Relaxed structures from a DFT study of these cases:
- the reaction MoCl5 → MoCl4* + Cl* at a full inhibitor layer of pyridine (bound by pyridine → C5H4N* + ½ H2; 4.5 per nm²) on bare TiN(100)
- MoCl5 adsorbed on a full inhibitor layer of pyridine (bound by pyridine → C5H4N* + ½ H2; 4.5 per nm²) on bare TiN(100)
- MoCl5 adsorbed on a full inhibitor layer of pyridine (bound by pyridine → C5H4N* + ½ H2; 4.5 per nm²), less one molecule per cell, on bare TiN(100)
- the reaction [C5H4N]* + MoCl5 → Cl* + [C5H4N]MoCl4* at a full inhibitor layer of pyridine (bound by pyridine → C5H4N* + ½ H2; 4.5 per nm²), less one molecule per cell, on bare TiN(100)
- the reaction [C5H4N]* + MoCl5 → Cl* + [C5H4N]MoCl4* at a full inhibitor layer of pyridine (bound by pyridine → C5H4N* + ½ H2; 4.5 per nm²) on bare TiN(100)

They can include metastable forms and reference structures, such as a clean host or a free molecule. Learned potentials proposed many of the starting structures, and made any amorphous part.

A slab (C40Cl5H32MoN88Ti80, net moment 2 μB), relaxed in r2SCAN+rVV10 with the first 80 atoms held:
246
Lattice="13.3585 0 0 0 13.3585 0 0 0 27.5" pbc="T T F"
N 0 0 6
N 6.679 0 6
Ti 4.676 0.668 6
Ti 11.355 0.668 6
N 2.672 1.336 6
N 9.351 1.336 6
Ti 0.668 2.004 6
Ti 7.347 2.004 6
N 5.343 2.672 6
N 12.023 2.672 6
Ti 3.34 3.34 6
Ti 10.019 3.34 6
N 1.336 4.008 6
N 8.015 4.008 6
Ti 6.011 4.676 6
Ti 12.691 4.676 6
N 4.008 5.343 6
N 10.687 5.343 6
Ti 2.004 6.011 6
Ti 8.683 6.011 6
N 0 6.679 6
N 6.679 6.679 6
Ti 4.676 7.347 6
Ti 11.355 7.347 6
N 2.672 8.015 6
N 9.351 8.015 6
Ti 0.668 8.683 6
Ti 7.347 8.683 6
N 5.343 9.351 6
N 12.023 9.351 6
Ti 3.34 10.019 6
Ti 10.019 10.019 6
N 1.336 10.687 6
N 8.015 10.687 6
Ti 6.011 11.355 6
Ti 12.691 11.355 6
N 4.008 12.023 6
N 10.687 12.023 6
Ti 2.004 12.691 6
Ti 8.683 12.691 6
Ti 0 0 8.112
Ti 6.679 0 8.112
N 4.676 0.668 8.112
N 11.355 0.668 8.112
Ti 2.672 1.336 8.112
Ti 9.351 1.336 8.112
N 0.668 2.004 8.112
N 7.347 2.004 8.112
Ti 5.343 2.672 8.112
Ti 12.023 2.672 8.112
N 3.34 3.34 8.112
N 10.019 3.34 8.112
Ti 1.336 4.008 8.112
Ti 8.015 4.008 8.112
N 6.011 4.676 8.112
N 12.691 4.676 8.112
Ti 4.008 5.343 8.112
Ti 10.687 5.343 8.112
N 2.004 6.011 8.112
N 8.683 6.011 8.112
Ti 0 6.679 8.112
Ti 6.679 6.679 8.112
N 4.676 7.347 8.112
N 11.355 7.347 8.112
Ti 2.672 8.015 8.112
Ti 9.351 8.015 8.112
N 0.668 8.683 8.112
N 7.347 8.683 8.112
Ti 5.343 9.351 8.112
Ti 12.023 9.351 8.112
N 3.34 10.019 8.112
N 10.019 10.019 8.112
Ti 1.336 10.687 8.112
Ti 8.015 10.687 8.112
N 6.011 11.355 8.112
N 12.691 11.355 8.112
Ti 4.008 12.023 8.112
Ti 10.687 12.023 8.112
N 2.004 12.691 8.112
N 8.683 12.691 8.112
Ti 4.678 0.653 10.241
Ti 11.371 0.675 10.221
N 9.349 1.337 10.249
Ti 0.666 1.992 10.249
Ti 7.329 2.001 10.227
N 5.337 2.666 10.245
N 12.028 2.681 10.245
Ti 3.328 3.301 10.248
Ti 10.022 3.352 10.231
N 8.023 4.014 10.243
Ti 6.032 4.667 10.221
Ti 12.712 4.668 10.223
N 4.003 5.329 10.248
N 10.689 5.358 10.246
Ti 1.976 6.007 10.223
Ti 8.658 6.038 10.22
N 6.672 6.677 10.245
N 13.355 6.684 10.238
Ti 4.681 7.341 10.233
Ti 11.366 7.375 10.239
N 9.357 8.028 10.248
Ti 0.676 8.681 10.23
Ti 7.359 8.686 10.242
Ti 3.319 10.02 10.233
Ti 10.01 10.039 10.238
N 1.333 10.686 10.241
Ti 12.689 11.349 10.232
N 10.683 12.035 10.243
Ti 1.996 12.696 10.248
Ti 8.668 12.671 10.238
N 6.682 0.001 10.263
N 2.672 1.321 10.263
N 1.339 3.993 10.253
N 2.676 8.007 10.253
N 5.34 9.355 10.26
N 12.021 9.358 10.258
N 8.011 10.684 10.272
Ti 6.025 11.371 10.255
N 4.008 12.015 10.256
N 13.357 13.356 10.26
N 4.688 0.666 12.233
Ti 9.358 1.36 12.237
Ti 4.002 5.325 12.232
Ti 10.692 5.36 12.231
N 0.67 8.676 12.216
N 12.677 11.376 12.226
N 11.341 0.735 12.253
N 0.684 1.955 12.313
N 7.391 2.042 12.265
N 5.981 4.642 12.274
N 12.681 4.727 12.264
N 2.019 5.954 12.262
N 8.718 6.043 12.27
N 7.302 8.649 12.282
Ti 5.329 9.339 12.254
N 10.054 10.047 12.314
N 1.962 12.654 12.308
Ti 5.34 2.672 12.364
Ti 12.013 2.703 12.414
N 3.336 3.325 12.439
N 10.025 3.361 12.413
Ti 1.342 3.982 12.376
Ti 8.033 4.028 12.354
Ti 6.658 6.66 12.42
Ti 13.35 6.698 12.414
N 4.668 7.325 12.409
N 11.358 7.356 12.422
Ti 2.676 7.981 12.373
Ti 9.356 8.017 12.361
Ti 12.026 9.387 12.395
N 3.338 10.006 12.413
Ti 1.354 10.664 12.419
N 6.014 11.348 12.436
Ti 4.016 12.005 12.374
Ti 10.657 12.044 12.403
N 8.678 12.704 12.417
Ti 13.326 13.341 12.403
Ti 6.695 0.027 12.463
Ti 2.676 1.299 12.463
Ti 8.002 10.666 12.471
N 5.745 2.122 14.413
C 12.723 3.173 14.446
N 0.638 3.685 14.437
N 7.785 4.737 14.416
C 7.014 5.871 14.449
C 0.766 7.051 14.432
N 2.056 7.505 14.4
N 9 8.577 14.41
N 12.695 9.833 14.419
C 0.622 10.285 14.43
N 3.759 12.64 14.405
C 11.243 12.609 14.413
C 3.116 0.485 14.488
C 6.442 0.944 14.485
C 8.344 9.781 14.498
N 12.526 13.077 14.473
H 4.905 3.76 15.348
H 9.823 6.917 15.323
H 4.757 11.079 15.321
H 8.891 3.317 15.423
H 3.804 7.96 15.398
C 5.465 2.842 15.504
C 8.282 4.209 15.54
H 2.267 4.404 15.483
C 2.781 7.621 15.517
C 9.338 7.875 15.497
H 10.965 9.451 15.46
C 4.217 12.006 15.491
H 9.449 12.276 15.517
C 13.053 0.076 15.647
H 0.724 0.407 15.629
C 1.265 3.99 15.575
C 12.001 9.729 15.557
C 10.471 12.624 15.573
C 6.908 0.564 15.746
H 11.077 2.64 15.708
C 12.084 3.043 15.679
C 6.65 6.373 15.697
H 12.512 6.505 15.734
C 0.188 6.831 15.68
C 1.232 10.5 15.664
H 2.266 10.811 15.696
C 2.917 1.004 15.768
H 6.016 7.251 15.757
C 8.023 10.226 15.78
H 7.484 13.013 15.842
H 2.422 1.961 15.875
H 7.435 11.128 15.901
C 12.338 0.045 16.834
C 5.872 2.462 16.77
C 0.681 3.818 16.821
C 8.007 4.736 16.792
C 0.924 6.987 16.849
C 2.26 7.35 16.772
C 9.105 8.339 16.78
C 12.557 9.973 16.798
C 4.027 12.491 16.772
C 11.006 13.024 16.792
C 3.348 0.334 16.907
C 6.626 1.304 16.889
C 12.734 3.357 16.869
C 7.137 5.814 16.875
C 8.433 9.542 16.921
C 0.537 10.333 16.853
Cl 5.07 9.249 17.346
H 5.616 3.072 17.627
H 9.413 7.756 17.639
H 4.432 11.958 17.623
H 1.235 4.076 17.715
H 8.429 4.276 17.677
H 2.886 7.441 17.651
H 11.947 9.877 17.687
H 10.399 13.014 17.693
H 12.823 0.339 17.756
H 12.231 3.229 17.822
H 6.847 6.223 17.838
H 0.465 6.807 17.816
H 1.031 10.5 17.805
H 3.185 0.762 17.891
H 6.97 0.962 17.859
H 8.204 9.943 17.902
Cl 6.486 11.332 19.412
Cl 4.694 6.88 19.57
Mo 5.587 9.1 19.568
Cl 7.609 8.296 20.214
Cl 4.071 9.781 21.085

A slab (C40H32N88Ti80), relaxed in r2SCAN+rVV10 with the first 80 atoms held:
240
Lattice="13.3585 0 0 0 13.3585 0 0 0 25" pbc="T T F"
N 0 0 6
N 6.679 0 6
Ti 4.676 0.668 6
Ti 11.355 0.668 6
N 2.672 1.336 6
N 9.351 1.336 6
Ti 0.668 2.004 6
Ti 7.347 2.004 6
N 5.343 2.672 6
N 12.023 2.672 6
Ti 3.34 3.34 6
Ti 10.019 3.34 6
N 1.336 4.008 6
N 8.015 4.008 6
Ti 6.011 4.676 6
Ti 12.691 4.676 6
N 4.008 5.343 6
N 10.687 5.343 6
Ti 2.004 6.011 6
Ti 8.683 6.011 6
N 0 6.679 6
N 6.679 6.679 6
Ti 4.676 7.347 6
Ti 11.355 7.347 6
N 2.672 8.015 6
N 9.351 8.015 6
Ti 0.668 8.683 6
Ti 7.347 8.683 6
N 5.343 9.351 6
N 12.023 9.351 6
Ti 3.34 10.019 6
Ti 10.019 10.019 6
N 1.336 10.687 6
N 8.015 10.687 6
Ti 6.011 11.355 6
Ti 12.691 11.355 6
N 4.008 12.023 6
N 10.687 12.023 6
Ti 2.004 12.691 6
Ti 8.683 12.691 6
Ti 0 0 8.112
Ti 6.679 0 8.112
N 4.676 0.668 8.112
N 11.355 0.668 8.112
Ti 2.672 1.336 8.112
Ti 9.351 1.336 8.112
N 0.668 2.004 8.112
N 7.347 2.004 8.112
Ti 5.343 2.672 8.112
Ti 12.023 2.672 8.112
N 3.34 3.34 8.112
N 10.019 3.34 8.112
Ti 1.336 4.008 8.112
Ti 8.015 4.008 8.112
N 6.011 4.676 8.112
N 12.691 4.676 8.112
Ti 4.008 5.343 8.112
Ti 10.687 5.343 8.112
N 2.004 6.011 8.112
N 8.683 6.011 8.112
Ti 0 6.679 8.112
Ti 6.679 6.679 8.112
N 4.676 7.347 8.112
N 11.355 7.347 8.112
Ti 2.672 8.015 8.112
Ti 9.351 8.015 8.112
N 0.668 8.683 8.112
N 7.347 8.683 8.112
Ti 5.343 9.351 8.112
Ti 12.023 9.351 8.112
N 3.34 10.019 8.112
N 10.019 10.019 8.112
Ti 1.336 10.687 8.112
Ti 8.015 10.687 8.112
N 6.011 11.355 8.112
N 12.691 11.355 8.112
Ti 4.008 12.023 8.112
Ti 10.687 12.023 8.112
N 2.004 12.691 8.112
N 8.683 12.691 8.112
Ti 4.676 0.655 10.238
Ti 11.372 0.676 10.222
N 9.35 1.338 10.249
Ti 7.329 2.002 10.227
N 5.336 2.666 10.244
N 12.028 2.681 10.246
Ti 10.023 3.353 10.231
N 8.023 4.014 10.241
Ti 6.032 4.667 10.221
Ti 12.713 4.67 10.228
N 4.002 5.328 10.248
Ti 1.975 6.006 10.225
Ti 8.66 6.039 10.225
N 6.674 6.676 10.241
N 13.355 6.683 10.243
Ti 4.683 7.34 10.229
Ti 11.367 7.373 10.247
N 2.676 8.007 10.245
Ti 0.674 8.679 10.23
Ti 7.361 8.683 10.239
Ti 3.317 10.02 10.23
Ti 10.01 10.037 10.241
N 1.331 10.686 10.241
Ti 12.688 11.348 10.236
Ti 6.026 11.373 10.25
N 4.006 12.016 10.247
N 10.683 12.033 10.242
Ti 8.671 12.672 10.237
N 6.681 0.002 10.258
N 2.671 1.321 10.266
Ti 0.666 1.993 10.253
Ti 3.328 3.3 10.252
N 1.34 3.993 10.254
N 10.689 5.358 10.251
N 9.358 8.028 10.253
N 5.341 9.355 10.255
N 12.02 9.357 10.258
N 8.012 10.684 10.263
Ti 1.994 12.698 10.25
N 13.356 13.356 10.26
N 4.686 0.662 12.234
Ti 9.358 1.356 12.235
Ti 4 5.328 12.23
Ti 10.694 5.367 12.235
N 0.673 8.676 12.219
Ti 5.333 9.339 12.243
N 12.675 11.373 12.23
N 11.338 0.731 12.259
N 0.683 1.956 12.318
N 7.389 2.042 12.266
Ti 8.032 4.03 12.346
N 5.982 4.643 12.275
N 12.685 4.726 12.271
N 2.024 5.96 12.271
N 8.716 6.041 12.279
N 7.303 8.651 12.276
N 10.045 10.042 12.324
N 1.965 12.654 12.313
Ti 6.695 0.026 12.442
Ti 5.338 2.67 12.356
Ti 12.01 2.707 12.412
N 3.337 3.325 12.446
N 10.025 3.361 12.416
Ti 1.344 3.973 12.374
Ti 0.015 6.696 12.422
Ti 6.656 6.656 12.406
N 4.67 7.328 12.406
N 11.359 7.355 12.434
Ti 2.685 7.995 12.351
Ti 9.346 8.031 12.368
Ti 12.023 9.37 12.386
N 3.34 10.007 12.41
Ti 1.345 10.671 12.413
Ti 7.995 10.678 12.444
N 6.012 11.347 12.426
Ti 4.014 11.998 12.353
Ti 10.66 12.036 12.401
N 8.677 12.707 12.412
Ti 13.321 13.35 12.397
Ti 2.683 1.287 12.465
N 5.734 2.095 14.413
C 12.716 3.185 14.45
N 0.644 3.671 14.441
N 7.765 4.732 14.415
N 2.101 7.569 14.399
N 8.93 8.627 14.441
N 12.695 9.782 14.417
C 0.594 10.314 14.431
N 3.781 12.596 14.398
C 11.255 12.573 14.422
C 3.14 0.444 14.511
C 6.46 0.932 14.473
C 6.991 5.869 14.45
C 0.829 7.059 14.452
C 8.241 9.817 14.481
N 12.518 13.1 14.471
H 4.761 10.995 15.251
H 8.877 3.309 15.408
H 4.854 3.702 15.36
H 9.747 7.011 15.433
H 3.832 8.155 15.353
H 11 9.252 15.444
C 5.442 2.8 15.509
C 8.261 4.196 15.533
H 2.297 4.333 15.481
C 2.831 7.756 15.502
C 12.007 9.621 15.549
C 4.239 11.925 15.461
C 13.032 0.149 15.632
H 0.683 0.538 15.598
C 1.283 3.952 15.578
C 9.213 7.95 15.559
H 9.503 12.128 15.556
C 10.502 12.544 15.597
C 6.975 0.577 15.725
H 11.055 2.712 15.717
C 12.074 3.086 15.686
C 6.614 6.346 15.708
C 0.292 6.822 15.719
C 7.784 10.245 15.733
C 1.159 10.607 15.672
H 2.157 11.015 15.709
C 2.95 0.92 15.813
H 12.636 6.442 15.797
H 5.977 7.224 15.766
H 7.177 11.142 15.786
H 7.61 13.063 15.799
H 2.459 1.876 15.954
C 12.331 0.099 16.826
C 5.875 2.429 16.769
C 0.697 3.798 16.825
C 7.979 4.704 16.791
C 2.344 7.482 16.768
C 8.863 8.404 16.819
C 12.525 9.922 16.793
C 4.057 12.373 16.755
C 11.027 12.989 16.804
C 3.383 0.217 16.929
C 6.687 1.308 16.87
C 12.731 3.386 16.875
C 7.099 5.773 16.878
C 1.034 7.031 16.873
C 8.109 9.567 16.904
C 0.462 10.413 16.855
H 5.607 3.027 17.63
H 2.966 7.65 17.639
H 4.436 11.798 17.591
H 12.804 0.446 17.736
H 1.262 4.035 17.718
H 8.401 4.233 17.67
H 9.14 7.832 17.695
H 11.913 9.784 17.676
H 10.433 12.952 17.713
H 7.087 1.002 17.833
H 12.224 3.278 17.828
H 6.818 6.177 17.846
H 0.599 6.835 17.848
H 0.92 10.66 17.808
H 3.218 0.616 17.925
H 7.775 9.939 17.868

A slab (C40Cl5H32MoN88Ti80, net moment 2.9 μB), relaxed in r2SCAN+rVV10 with the first 80 atoms held:
246
Lattice="13.3585 0 0 0 13.3585 0 0 0 27.5" pbc="T T F"
N 0 0 6
N 6.679 0 6
Ti 4.676 0.668 6
Ti 11.355 0.668 6
N 2.672 1.336 6
N 9.351 1.336 6
Ti 0.668 2.004 6
Ti 7.347 2.004 6
N 5.343 2.672 6
N 12.023 2.672 6
Ti 3.34 3.34 6
Ti 10.019 3.34 6
N 1.336 4.008 6
N 8.015 4.008 6
Ti 6.011 4.676 6
Ti 12.691 4.676 6
N 4.008 5.343 6
N 10.687 5.343 6
Ti 2.004 6.011 6
Ti 8.683 6.011 6
N 0 6.679 6
N 6.679 6.679 6
Ti 4.676 7.347 6
Ti 11.355 7.347 6
N 2.672 8.015 6
N 9.351 8.015 6
Ti 0.668 8.683 6
Ti 7.347 8.683 6
N 5.343 9.351 6
N 12.023 9.351 6
Ti 3.34 10.019 6
Ti 10.019 10.019 6
N 1.336 10.687 6
N 8.015 10.687 6
Ti 6.011 11.355 6
Ti 12.691 11.355 6
N 4.008 12.023 6
N 10.687 12.023 6
Ti 2.004 12.691 6
Ti 8.683 12.691 6
Ti 0 0 8.112
Ti 6.679 0 8.112
N 4.676 0.668 8.112
N 11.355 0.668 8.112
Ti 2.672 1.336 8.112
Ti 9.351 1.336 8.112
N 0.668 2.004 8.112
N 7.347 2.004 8.112
Ti 5.343 2.672 8.112
Ti 12.023 2.672 8.112
N 3.34 3.34 8.112
N 10.019 3.34 8.112
Ti 1.336 4.008 8.112
Ti 8.015 4.008 8.112
N 6.011 4.676 8.112
N 12.691 4.676 8.112
Ti 4.008 5.343 8.112
Ti 10.687 5.343 8.112
N 2.004 6.011 8.112
N 8.683 6.011 8.112
Ti 0 6.679 8.112
Ti 6.679 6.679 8.112
N 4.676 7.347 8.112
N 11.355 7.347 8.112
Ti 2.672 8.015 8.112
Ti 9.351 8.015 8.112
N 0.668 8.683 8.112
N 7.347 8.683 8.112
Ti 5.343 9.351 8.112
Ti 12.023 9.351 8.112
N 3.34 10.019 8.112
N 10.019 10.019 8.112
Ti 1.336 10.687 8.112
Ti 8.015 10.687 8.112
N 6.011 11.355 8.112
N 12.691 11.355 8.112
Ti 4.008 12.023 8.112
Ti 10.687 12.023 8.112
N 2.004 12.691 8.112
N 8.683 12.691 8.112
Ti 4.675 0.657 10.242
Ti 11.372 0.671 10.211
N 9.347 1.332 10.238
Ti 0.672 1.999 10.246
Ti 7.324 2.01 10.216
N 12.028 2.679 10.231
Ti 10.021 3.347 10.217
N 8.014 4.016 10.231
Ti 6.002 4.674 10.248
Ti 12.715 4.667 10.211
N 10.686 5.357 10.236
Ti 2.001 6 10.249
Ti 8.651 6.04 10.214
N 0.005 6.682 10.221
Ti 11.366 7.375 10.229
N 9.351 8.028 10.247
Ti 0.677 8.687 10.227
Ti 3.342 10.014 10.242
Ti 10.014 10.034 10.239
N 1.338 10.689 10.237
Ti 12.685 11.352 10.23
N 10.684 12.032 10.242
Ti 1.997 12.695 10.242
Ti 8.674 12.662 10.231
N 6.681 13.353 10.242
N 0.001 0.001 10.253
N 2.673 1.326 10.26
N 5.334 2.668 10.266
Ti 3.335 3.317 10.263
N 1.341 3.997 10.269
N 4.001 5.333 10.284
N 6.671 6.674 10.266
Ti 4.681 7.339 10.252
N 2.674 8.007 10.271
Ti 7.336 8.692 10.258
N 5.337 9.347 10.277
N 12.023 9.358 10.255
N 8.014 10.677 10.274
Ti 6.017 11.344 10.251
N 4.009 12.016 10.262
N 4.693 0.665 12.233
N 11.332 0.729 12.239
Ti 9.355 1.347 12.221
N 7.395 2.041 12.241
Ti 10.682 5.358 12.216
N 0.665 8.691 12.21
N 12.677 11.383 12.221
N 0.674 1.964 12.322
Ti 8.042 4.003 12.331
N 5.983 4.642 12.297
N 12.676 4.721 12.25
N 2.012 5.971 12.281
N 8.722 6.039 12.26
N 4.665 7.318 12.33
N 7.324 8.645 12.281
N 10.066 10.044 12.306
N 1.969 12.665 12.31
Ti 13.326 0.012 12.387
Ti 5.351 2.655 12.408
Ti 11.987 2.71 12.383
N 3.329 3.309 12.433
N 10.017 3.351 12.388
Ti 1.324 3.967 12.406
Ti 3.983 5.336 12.395
Ti 13.336 6.666 12.362
N 11.352 7.349 12.407
Ti 2.638 8.008 12.409
Ti 9.377 8.018 12.357
Ti 5.332 9.323 12.44
Ti 12.045 9.372 12.397
N 3.323 10.018 12.387
Ti 1.347 10.698 12.409
N 6.025 11.354 12.407
Ti 4.018 12.015 12.388
Ti 10.676 12.04 12.416
N 8.689 12.691 12.402
Ti 6.704 13.345 12.392
Ti 2.677 1.307 12.457
Ti 6.693 6.643 12.48
Ti 8.027 10.661 12.473
C 6.588 0.811 14.375
C 12.572 3.239 14.416
N 7.874 4.621 14.37
C 0.627 7.021 14.364
N 1.817 7.678 14.437
N 9.07 8.586 14.41
N 12.723 9.843 14.429
C 0.585 10.454 14.413
C 11.299 12.625 14.434
N 3.779 12.709 14.427
N 12.535 13.211 14.442
C 3.122 0.547 14.484
N 5.871 1.97 14.467
N 0.516 3.651 14.487
C 7.176 5.79 14.483
C 8.425 9.788 14.516
Cl 5.344 9.077 14.759
Cl 3.946 5.478 14.961
H 8.865 3.039 15.236
H 9.873 6.896 15.292
C 8.371 3.985 15.434
H 4.811 11.204 15.387
H 7.865 12.818 15.391
C 7.243 0.332 15.503
H 0.669 0.796 15.496
H 10.783 2.917 15.54
H 12.355 6.17 15.472
C 13.279 6.735 15.537
C 9.392 7.852 15.484
H 11.068 9.279 15.51
C 4.266 12.128 15.532
C 13.04 0.362 15.568
C 11.819 3.223 15.592
C 2.279 8.102 15.624
H 3.218 8.642 15.617
C 12.039 9.739 15.573
C 1.102 10.937 15.613
H 2.062 11.43 15.609
H 9.62 12.108 15.643
C 10.578 12.606 15.628
C 2.94 1.115 15.744
C 5.716 2.562 15.655
H 5.128 3.471 15.677
C 1.083 3.856 15.681
H 2.141 4.094 15.655
H 2.465 2.081 15.827
C 6.913 6.245 15.775
C 8.081 10.196 15.81
H 6.315 7.134 15.909
H 7.474 11.082 15.94
C 7.102 0.951 16.738
C 8.203 4.46 16.721
C 12.355 0.351 16.771
C 6.292 2.068 16.819
C 12.387 3.517 16.824
C 0.367 7.192 16.76
C 1.573 7.91 16.809
C 9.143 8.279 16.774
C 12.516 10.208 16.782
C 0.399 10.823 16.802
C 4.068 12.653 16.797
C 11.087 13.156 16.797
C 3.381 0.493 16.905
C 0.389 3.775 16.88
C 7.418 5.591 16.891
C 8.456 9.474 16.935
Mo 2.981 5.961 17.34
H 7.606 0.563 17.618
H 8.617 3.915 17.56
H 9.439 7.666 17.615
H 12.816 0.783 17.65
H 6.116 2.591 17.747
H 11.793 3.492 17.732
H 13.166 7.021 17.672
H 1.896 8.408 17.714
H 11.906 10.105 17.671
H 0.811 11.219 17.724
H 4.466 12.134 17.66
H 10.511 13.13 17.717
H 0.905 3.932 17.821
H 3.225 0.969 17.867
H 7.191 5.97 17.881
H 8.188 9.823 17.926
Cl 3.834 3.894 18.031
Cl 4.613 7.461 17.993
Cl 1.794 6.075 19.374

A slab (C40Cl5H32MoN88Ti80, net moment 2.9 μB), relaxed in r2SCAN+rVV10 with the first 80 atoms held:
246
Lattice="13.3585 0 0 0 13.3585 0 0 0 27.5" pbc="T T F"
N 0 0 6
N 6.679 0 6
Ti 4.676 0.668 6
Ti 11.355 0.668 6
N 2.672 1.336 6
N 9.351 1.336 6
Ti 0.668 2.004 6
Ti 7.347 2.004 6
N 5.343 2.672 6
N 12.023 2.672 6
Ti 3.34 3.34 6
Ti 10.019 3.34 6
N 1.336 4.008 6
N 8.015 4.008 6
Ti 6.011 4.676 6
Ti 12.691 4.676 6
N 4.008 5.343 6
N 10.687 5.343 6
Ti 2.004 6.011 6
Ti 8.683 6.011 6
N 0 6.679 6
N 6.679 6.679 6
Ti 4.676 7.347 6
Ti 11.355 7.347 6
N 2.672 8.015 6
N 9.351 8.015 6
Ti 0.668 8.683 6
Ti 7.347 8.683 6
N 5.343 9.351 6
N 12.023 9.351 6
Ti 3.34 10.019 6
Ti 10.019 10.019 6
N 1.336 10.687 6
N 8.015 10.687 6
Ti 6.011 11.355 6
Ti 12.691 11.355 6
N 4.008 12.023 6
N 10.687 12.023 6
Ti 2.004 12.691 6
Ti 8.683 12.691 6
Ti 0 0 8.112
Ti 6.679 0 8.112
N 4.676 0.668 8.112
N 11.355 0.668 8.112
Ti 2.672 1.336 8.112
Ti 9.351 1.336 8.112
N 0.668 2.004 8.112
N 7.347 2.004 8.112
Ti 5.343 2.672 8.112
Ti 12.023 2.672 8.112
N 3.34 3.34 8.112
N 10.019 3.34 8.112
Ti 1.336 4.008 8.112
Ti 8.015 4.008 8.112
N 6.011 4.676 8.112
N 12.691 4.676 8.112
Ti 4.008 5.343 8.112
Ti 10.687 5.343 8.112
N 2.004 6.011 8.112
N 8.683 6.011 8.112
Ti 0 6.679 8.112
Ti 6.679 6.679 8.112
N 4.676 7.347 8.112
N 11.355 7.347 8.112
Ti 2.672 8.015 8.112
Ti 9.351 8.015 8.112
N 0.668 8.683 8.112
N 7.347 8.683 8.112
Ti 5.343 9.351 8.112
Ti 12.023 9.351 8.112
N 3.34 10.019 8.112
N 10.019 10.019 8.112
Ti 1.336 10.687 8.112
Ti 8.015 10.687 8.112
N 6.011 11.355 8.112
N 12.691 11.355 8.112
Ti 4.008 12.023 8.112
Ti 10.687 12.023 8.112
N 2.004 12.691 8.112
N 8.683 12.691 8.112
Ti 4.675 0.657 10.242
Ti 11.372 0.67 10.21
N 9.347 1.332 10.238
Ti 0.672 1.999 10.245
Ti 7.324 2.01 10.216
N 12.028 2.679 10.23
Ti 10.021 3.347 10.217
N 8.014 4.016 10.232
Ti 6.002 4.674 10.248
Ti 12.715 4.667 10.211
N 10.686 5.357 10.236
Ti 2.001 6 10.249
Ti 8.652 6.04 10.214
N 0.005 6.683 10.222
Ti 11.366 7.375 10.229
N 9.351 8.028 10.247
Ti 0.677 8.686 10.227
Ti 3.342 10.014 10.242
Ti 10.014 10.034 10.238
N 1.338 10.689 10.237
Ti 12.685 11.352 10.23
N 10.684 12.032 10.242
Ti 1.997 12.695 10.243
Ti 8.674 12.662 10.231
N 6.681 13.353 10.242
N 0.001 0.001 10.253
N 2.673 1.326 10.259
N 5.334 2.668 10.266
Ti 3.335 3.318 10.263
N 1.341 3.997 10.27
N 4.001 5.333 10.284
N 6.671 6.674 10.265
Ti 4.681 7.339 10.252
N 2.675 8.007 10.272
Ti 7.336 8.692 10.258
N 5.337 9.347 10.277
N 12.023 9.358 10.255
N 8.014 10.677 10.274
Ti 6.016 11.344 10.251
N 4.009 12.016 10.263
N 4.693 0.665 12.232
N 11.332 0.729 12.238
Ti 9.354 1.348 12.221
N 7.395 2.041 12.242
N 12.676 4.721 12.25
Ti 10.683 5.358 12.216
N 0.665 8.69 12.211
N 12.677 11.383 12.221
N 0.674 1.964 12.322
Ti 8.042 4.004 12.331
N 5.984 4.642 12.297
N 2.011 5.972 12.283
N 8.722 6.039 12.259
N 4.665 7.319 12.332
N 7.324 8.646 12.282
N 10.066 10.044 12.306
N 1.968 12.664 12.31
Ti 13.328 0.009 12.387
Ti 5.352 2.654 12.408
Ti 11.988 2.707 12.38
N 3.329 3.31 12.433
N 10.017 3.351 12.387
Ti 1.322 3.969 12.407
Ti 3.985 5.335 12.394
Ti 13.336 6.669 12.364
N 11.352 7.349 12.407
Ti 2.639 8.004 12.41
Ti 9.378 8.017 12.356
Ti 5.332 9.325 12.44
Ti 12.044 9.373 12.397
N 3.322 10.019 12.386
Ti 1.349 10.694 12.41
N 6.024 11.354 12.406
Ti 4.016 12.018 12.39
Ti 10.676 12.042 12.415
N 8.689 12.691 12.403
Ti 6.704 13.344 12.393
Ti 2.676 1.311 12.454
Ti 6.693 6.645 12.477
Ti 8.028 10.659 12.474
C 6.585 0.809 14.375
C 12.564 3.23 14.412
N 7.87 4.622 14.37
C 0.625 7.024 14.368
N 1.82 7.67 14.441
N 9.075 8.582 14.409
N 12.717 9.849 14.429
C 0.585 10.447 14.413
C 11.296 12.629 14.433
N 3.773 12.718 14.43
N 12.536 13.206 14.444
C 3.118 0.558 14.478
N 5.87 1.97 14.468
N 0.504 3.654 14.492
C 7.177 5.795 14.48
C 8.429 9.784 14.518
Cl 5.342 9.095 14.76
Cl 3.956 5.477 14.96
H 8.853 3.039 15.244
H 9.882 6.893 15.286
C 8.362 3.987 15.438
H 4.799 11.219 15.406
H 7.85 12.806 15.393
C 7.234 0.325 15.504
H 0.674 0.78 15.503
H 10.77 2.887 15.52
H 12.341 6.195 15.475
C 13.271 6.751 15.541
C 9.401 7.848 15.481
H 11.05 9.316 15.506
C 4.255 12.145 15.542
C 13.041 0.353 15.572
C 11.801 3.207 15.58
C 2.288 8.088 15.629
H 3.23 8.621 15.622
C 12.029 9.76 15.571
C 1.108 10.922 15.613
H 2.076 11.4 15.611
H 9.608 12.127 15.635
C 10.57 12.617 15.624
C 2.932 1.136 15.733
C 5.716 2.561 15.656
H 5.13 3.471 15.678
C 1.054 3.878 15.69
H 2.108 4.136 15.673
H 2.459 2.104 15.805
C 6.916 6.256 15.769
C 8.088 10.19 15.813
H 6.325 7.15 15.899
H 7.479 11.074 15.947
C 7.094 0.944 16.74
C 8.193 4.466 16.723
C 12.352 0.348 16.773
C 6.289 2.064 16.82
C 12.354 3.515 16.817
C 0.359 7.206 16.763
C 1.577 7.908 16.813
C 9.155 8.273 16.772
C 12.509 10.224 16.78
C 0.402 10.819 16.802
C 4.052 12.679 16.802
C 11.079 13.166 16.794
C 3.367 0.521 16.9
C 0.35 3.798 16.883
C 7.416 5.602 16.888
C 8.466 9.466 16.936
Mo 3.037 6.008 17.341
H 7.594 0.552 17.62
H 8.602 3.919 17.564
H 9.454 7.66 17.612
H 12.813 0.777 17.652
H 6.113 2.587 17.749
H 11.751 3.487 17.718
H 13.155 7.045 17.674
H 1.901 8.41 17.715
H 11.895 10.134 17.667
H 0.82 11.209 17.725
H 4.446 12.165 17.67
H 10.498 13.147 17.712
H 0.853 3.979 17.825
H 3.208 1.003 17.859
H 7.189 5.986 17.877
H 8.199 9.813 17.929
Cl 3.838 3.922 18.027
Cl 4.655 7.53 17.98
Cl 1.852 6.135 19.38
